Relaxed structures from a DFT study of Y in place of Hf at the 180° domain wall on (010) in polar orthorhombic (Pca21) Hf0.5Zr0.5O2

They can include metastable forms and reference structures, such as a clean host or a free molecule. Learned potentials proposed many of the starting structures, and made any amorphous part.

The defect with the wall at one place (Hf35O144YZr36, charge -1), relaxed in r2SCAN+rVV10:
216
Lattice="5.1317 5.1459 0 -5.1317 5.1459 0 -0.1267 0.0529 44.6386" pbc="T T T"
O -1.331 3.989 -0.001
O 3.801 3.99 -0.001
O -3.912 6.204 0.012
O 1.22 6.204 0.012
Hf -0.009 2.513 1.181
Zr -2.537 5.229 1.204
Zr 2.595 5.229 1.204
Hf -0.009 7.659 1.181
O 1.752 1.909 2.172
O -0.811 5.941 2.211
O 4.321 5.941 2.211
O 1.752 7.054 2.172
O -0.951 3.409 2.724
O -0.951 8.555 2.724
O -3.518 4.441 2.772
O 1.614 4.441 2.772
Zr -2.671 2.747 3.816
Zr 2.46 2.747 3.816
Hf -0.106 5.024 3.833
Hf -0.106 10.17 3.833
O 1.193 1.224 4.762
O -1.357 1.407 4.767
O 1.193 6.37 4.763
O -1.357 6.553 4.767
O 1.188 3.813 5.161
O -1.36 3.962 5.159
O 3.772 3.962 5.159
O 1.188 8.959 5.161
Hf -0.087 2.438 6.12
Zr -2.652 5.332 6.128
Zr 2.48 5.332 6.128
Hf -0.086 7.585 6.12
O 1.779 1.956 7.055
O -0.776 5.859 7.081
O 4.358 5.858 7.08
O 1.779 7.102 7.055
O -0.799 3.294 7.783
O -3.376 4.522 7.809
O 1.756 4.521 7.808
O -0.797 8.44 7.784
Zr -2.675 2.764 8.777
Zr 2.458 2.762 8.776
Hf -0.109 5.006 8.783
Hf -0.109 10.153 8.784
O 1.177 1.249 9.681
O -1.375 1.379 9.68
O 1.175 6.395 9.68
O -1.374 6.524 9.686
O 1.165 3.825 10.116
O -1.386 3.949 10.114
O 3.746 3.947 10.113
O 1.165 8.973 10.121
Hf -0.109 2.431 11.056
Zr -2.673 5.337 11.071
Zr 2.459 5.337 11.066
Hf -0.108 7.577 11.057
O 1.761 1.957 11.988
O 4.349 5.848 11.998
O -0.787 5.854 12.012
O 1.769 7.107 11.98
O -0.809 3.292 12.716
O 1.742 4.524 12.742
O -0.802 8.436 12.718
O -3.374 4.53 12.757
Zr -2.69 2.758 13.718
Zr 2.446 2.765 13.716
Hf -0.12 4.997 13.724
Hf -0.12 10.156 13.721
O -1.386 1.376 14.596
O 1.16 6.394 14.621
O -1.393 6.521 14.624
O 1.16 1.251 14.652
O 1.149 3.798 15.044
O 3.724 3.974 15.024
O -1.396 3.939 15.053
O 1.146 8.958 15.059
Hf -0.137 2.425 16.008
Zr -2.676 5.322 16.015
Zr 2.416 5.34 16.017
Hf -0.146 7.583 16.006
O -0.897 5.891 17
O 4.043 6.043 17.03
O 1.557 7.006 17.05
O 1.556 1.782 17.104
O -3.213 4.38 17.64
O 1.733 4.434 17.643
O -0.913 8.474 17.569
O -0.731 3.327 17.677
Zr -2.527 2.663 18.626
Y -5.085 5.115 18.619
Hf -0.014 5.069 18.642
Zr 2.546 2.721 18.666
O 1.334 6.291 19.728
O -1.189 6.598 19.7
O -1.259 1.496 19.866
O 1.197 3.729 19.914
O -1.309 4.088 19.926
O -3.741 6.394 19.877
O 3.759 4.016 19.97
O 1.29 8.791 19.952
Zr 2.514 5.223 21.041
Hf -0.071 7.716 21.019
Hf -0.031 2.587 21.077
Zr -2.613 5.175 21.062
O -1.355 6.235 22.321
O 1.187 6.702 22.322
O 1.163 1.559 22.415
O -1.241 3.622 22.368
O -3.804 4.174 22.383
O 1.316 4.159 22.351
O 3.748 6.214 22.397
O -1.195 8.755 22.401
Zr -2.608 2.592 23.546
Hf -0.035 5.176 23.531
Hf -5.161 5.178 23.555
Zr -2.587 7.76 23.55
O 1.191 3.678 24.736
O -1.358 4.125 24.746
O 3.768 4.133 24.769
O 1.19 8.815 24.753
O 1.049 6.297 24.9
O -1.499 6.638 24.919
O 1.041 1.147 24.962
O -1.515 1.506 24.955
Hf -0.158 2.72 25.968
Zr -2.736 5.069 25.981
Zr 2.387 5.084 25.983
Hf -0.167 7.866 25.971
O -1.944 3.297 26.989
O 0.605 4.436 27.007
O -1.953 8.438 26.984
O 0.61 9.574 27.021
O 0.635 1.867 27.628
O -1.912 5.871 27.648
O 0.654 6.999 27.605
O 3.214 5.862 27.659
Hf -0.118 0.184 28.625
Hf -0.118 5.33 28.622
Zr -2.688 7.601 28.611
Zr 2.448 7.601 28.609
O 1.149 3.813 29.591
O -1.399 3.968 29.589
O 3.732 3.966 29.589
O 1.15 8.955 29.594
O -1.418 1.391 30.004
O -4 6.389 30.002
O 1.129 6.389 29.995
O -1.417 6.535 29.998
Hf -0.131 2.766 30.91
Zr -2.697 5.017 30.915
Zr 2.434 5.019 30.914
Hf -0.132 7.911 30.91
O -1.998 3.252 31.886
O 0.555 4.485 31.91
O -2.001 8.398 31.884
O 0.554 9.63 31.911
O 0.543 1.92 32.62
O -2.01 5.818 32.644
O 3.12 5.817 32.645
O 0.544 7.065 32.619
Hf -0.138 0.196 33.575
Hf -0.138 5.342 33.575
Zr -2.704 7.584 33.565
Zr 2.428 7.584 33.565
O 1.138 3.826 34.515
O -1.411 3.95 34.513
O 3.72 3.949 34.512
O 1.138 8.971 34.516
O -1.421 1.379 34.948
O -4.003 6.396 34.945
O 1.128 6.396 34.946
O -1.421 6.525 34.948
Hf -0.137 2.768 35.849
Hf -0.137 7.913 35.849
Zr -2.704 5.012 35.856
Zr 2.428 5.012 35.856
O -2.002 3.252 36.821
O 0.552 4.481 36.846
O -2.003 8.398 36.821
O 0.552 9.627 36.846
O 0.532 1.915 37.549
O 0.531 7.061 37.549
O -2.022 5.819 37.574
O 3.109 5.819 37.574
Hf -0.157 0.19 38.512
Hf -0.157 5.336 38.512
Zr -2.723 7.588 38.505
Zr 2.409 7.588 38.505
O 1.116 3.812 39.47
O -1.432 3.961 39.468
O 3.7 3.961 39.468
O 1.116 8.958 39.47
O -1.435 1.403 39.867
O -4.017 6.368 39.863
O 1.115 6.368 39.863
O -1.435 6.549 39.867
Hf -0.137 2.75 40.799
Zr -2.704 5.027 40.816
Zr 2.428 5.027 40.816
Hf -0.137 7.896 40.799
O -1.862 3.33 41.855
O 0.703 4.369 41.901
O -1.861 8.476 41.855
O 0.703 9.515 41.901
O 0.57 1.836 42.42
O 0.57 6.982 42.42
O -1.993 5.864 42.458
O 3.139 5.864 42.458
Zr 2.299 2.544 43.43
Zr 2.299 7.69 43.43
Hf -0.23 5.262 43.452
Hf 4.902 5.262 43.452
O -1.456 1.57 44.618
O 1.089 3.784 44.628
O -1.456 6.716 44.618
O 1.089 8.93 44.628

The defect with the wall at one place (Hf35O144YZr36, charge -1), relaxed in r2SCAN+rVV10:
216
Lattice="5.1317 5.1459 0 -5.1317 5.1459 0 -0.1267 0.0529 44.6386" pbc="T T T"
O -1.324 3.991 -0.003
O 3.808 3.991 -0.003
O -3.901 6.204 0.013
O 1.23 6.204 0.013
Hf -0.001 2.516 1.184
Zr -2.528 5.228 1.207
Zr 2.604 5.228 1.207
Hf -0.001 7.662 1.184
O 1.756 1.906 2.175
O -0.808 5.947 2.214
O 4.324 5.947 2.214
O 1.755 7.052 2.175
O -0.955 3.417 2.719
O -0.955 8.563 2.719
O -3.522 4.437 2.766
O 1.61 4.438 2.766
Zr -2.669 2.749 3.817
Zr 2.463 2.749 3.817
Hf -0.104 5.027 3.834
Hf -0.104 10.173 3.834
O 1.196 1.226 4.762
O -1.354 1.411 4.767
O 1.196 6.372 4.763
O -1.354 6.557 4.767
O 1.19 3.815 5.16
O -1.358 3.965 5.157
O 3.774 3.965 5.157
O 1.19 8.961 5.16
Hf -0.085 2.442 6.122
Zr -2.65 5.335 6.13
Zr 2.482 5.335 6.13
Hf -0.085 7.588 6.122
O 1.782 1.96 7.053
O -0.774 5.862 7.08
O 4.359 5.861 7.079
O 1.781 7.105 7.055
O -0.8 3.298 7.783
O -3.378 4.525 7.808
O 1.754 4.524 7.808
O -0.799 8.443 7.784
Zr -2.678 2.769 8.779
Zr 2.454 2.767 8.778
Hf -0.112 5.01 8.785
Hf -0.112 10.157 8.786
O 1.173 1.256 9.677
O -1.378 1.383 9.678
O 1.172 6.401 9.678
O -1.378 6.526 9.684
O 1.161 3.833 10.117
O 3.742 3.949 10.115
O -1.39 3.952 10.115
O 1.161 8.98 10.121
Hf -0.112 2.436 11.057
Zr -2.678 5.344 11.07
Zr 2.457 5.344 11.066
Hf -0.111 7.58 11.057
O 1.774 1.973 11.972
O 4.363 5.844 11.985
O -0.784 5.856 12.008
O 1.776 7.117 11.971
O -0.808 3.296 12.72
O 1.744 4.534 12.748
O -0.799 8.435 12.726
O -3.381 4.543 12.761
Zr -2.711 2.776 13.718
Zr 2.432 2.773 13.718
Hf -0.132 5.002 13.727
Hf -0.14 10.159 13.726
O 3.714 6.521 14.549
O 1.142 1.272 14.613
O 1.142 6.415 14.601
O -1.409 6.515 14.615
O 3.71 3.943 15.036
O 1.141 3.833 15.055
O -1.411 3.928 15.059
O 1.134 8.996 15.08
Hf -0.141 2.422 15.982
Zr -2.682 5.347 16.003
Zr 2.423 5.357 15.999
Hf -0.14 7.576 15.995
O 4.234 5.884 16.846
O -0.762 5.808 16.914
O 1.716 7.111 16.945
O 1.694 1.911 16.97
O -0.875 8.363 17.639
O -0.724 3.234 17.723
O -3.181 4.508 17.718
O 1.769 4.527 17.712
Y -0.076 10.19 18.63
Zr -2.646 2.752 18.663
Zr 2.458 2.77 18.671
Hf -0.105 5.005 18.651
O 1.175 6.391 19.604
O -1.351 6.507 19.59
O -1.402 1.431 19.697
O -3.891 6.459 19.692
O 1.167 3.844 20.032
O -1.346 3.979 20.026
O 3.718 3.899 20.087
O 1.237 8.923 20.065
Hf -0.104 7.593 20.932
Hf -0.093 2.458 20.961
Zr -2.656 5.327 20.955
Zr 2.465 5.33 20.952
O -0.912 5.962 22.038
O 1.636 7.006 22.022
O 1.633 1.865 22.058
O 4.222 5.954 22.056
O -0.779 3.365 22.614
O -3.334 4.475 22.648
O 1.787 4.47 22.639
O -0.745 8.491 22.628
Zr -2.544 2.698 23.569
Hf 0.015 5.071 23.586
Zr -2.527 7.851 23.576
Hf 0.023 10.214 23.588
O -1.246 1.478 24.729
O -3.828 6.296 24.737
O 1.304 6.296 24.721
O -1.242 6.618 24.731
O 1.266 3.666 24.877
O -1.28 4.101 24.887
O 3.852 4.105 24.891
O 1.27 8.806 24.882
Hf -0.057 2.574 25.994
Zr -2.628 5.192 26
Zr 2.501 5.198 25.997
Hf -0.058 7.723 25.999
O 1.19 1.549 27.29
O -1.276 3.607 27.298
O -3.861 4.158 27.294
O 1.273 4.159 27.292
O -1.36 6.219 27.294
O 3.771 6.218 27.294
O 1.194 6.693 27.282
O -1.276 8.753 27.299
Zr -2.613 2.591 28.494
Hf -5.18 5.174 28.49
Hf -0.049 5.171 28.488
Zr -2.613 7.737 28.495
O 1.18 3.668 29.679
O -1.372 4.117 29.685
O 3.76 4.118 29.687
O 1.181 8.814 29.679
O 1.046 6.292 29.849
O -1.507 1.487 29.868
O -4.087 6.292 29.853
O -1.507 6.632 29.869
Hf -0.169 2.713 30.912
Zr -2.747 5.07 30.923
Zr 2.384 5.07 30.923
Hf -0.17 7.859 30.911
O -1.954 3.29 31.917
O 0.601 4.428 31.943
O -1.954 8.437 31.918
O 0.601 9.574 31.944
O 0.651 1.85 32.542
O 0.652 6.995 32.54
O -1.911 5.866 32.58
O 3.222 5.866 32.579
Hf -0.119 0.179 33.563
Hf -0.119 5.324 33.563
Zr -2.687 7.596 33.551
Zr 2.445 7.596 33.551
O 1.145 3.805 34.523
O -1.405 3.965 34.521
O 3.727 3.966 34.521
O 1.145 8.95 34.523
O -1.416 1.388 34.928
O -3.999 6.383 34.925
O 1.132 6.384 34.925
O -1.416 6.534 34.928
Hf -0.132 2.761 35.851
Zr -2.698 5.015 35.858
Zr 2.433 5.015 35.858
Hf -0.132 7.907 35.851
O -1.988 3.254 36.824
O 0.567 4.475 36.849
O -1.988 8.4 36.824
O 0.567 9.621 36.849
O 0.553 1.907 37.541
O 0.554 7.053 37.541
O -2.001 5.823 37.566
O 3.131 5.823 37.566
Hf -0.145 0.187 38.512
Hf -0.145 5.332 38.512
Zr -2.712 7.589 38.505
Zr 2.42 7.589 38.505
O 1.125 3.809 39.471
O -1.422 3.963 39.468
O 3.709 3.963 39.468
O 1.125 8.955 39.471
O -1.424 1.403 39.864
O -4.007 6.366 39.861
O 1.125 6.366 39.861
O -1.424 6.549 39.864
Hf -0.128 2.749 40.801
Zr -2.694 5.027 40.818
Zr 2.438 5.027 40.818
Hf -0.128 7.894 40.801
O -1.853 3.329 41.854
O -4.42 4.369 41.901
O 0.712 4.369 41.901
O -1.853 8.475 41.854
O 0.582 1.835 42.419
O 0.582 6.981 42.419
O -1.981 5.865 42.457
O 3.15 5.865 42.457
Zr 2.309 2.544 43.431
Zr 2.309 7.69 43.431
Hf -0.219 5.262 43.453
Hf 4.913 5.263 43.453
O -1.445 1.571 44.619
O 1.096 3.784 44.626
O -1.445 6.717 44.619
O 1.096 8.93 44.627
